Relaxed structures from a DFT study of the gas-phase protolysis Ir(acac)(CO)2 + N2H4 → Ir(NH2NH)(CO)2 + Hacac; Hacac: acetylacetone (enol), acac: acetylacetonate

They can include metastable forms and fragments. Learned potentials proposed many of the starting structures.

The products' complex (7 C, 11 H, 1 Ir, 2 N and 4 O atoms, singlet), relaxed in ωB97X-D3(BJ):
25
pbc="F F F"
Ir 0.927 1.551 -1.003
C 0.437 -0.528 2.785
H -0.475 -0.323 3.361
H 1.091 -1.223 3.331
H 0.987 0.416 2.631
C 0.135 -1.079 1.419
O 1.022 -1.733 0.814
C -1.135 -0.799 0.805
H -1.879 -0.209 1.339
C -1.4 -1.225 -0.475
C -2.664 -0.924 -1.214
H -3.148 -1.865 -1.517
H -2.421 -0.368 -2.133
H -3.357 -0.333 -0.601
O -0.531 -1.945 -1.165
C 0.218 1.004 -2.646
O -0.184 0.65 -3.662
C -0.297 2.941 -0.888
O -1.05 3.801 -0.795
N 2.167 1.485 0.608
H 2.883 2.208 0.584
H 0.266 -2.054 -0.56
N 2.55 0.459 -0.323
H 3.456 0.561 -0.765
H 2.402 -0.468 0.072
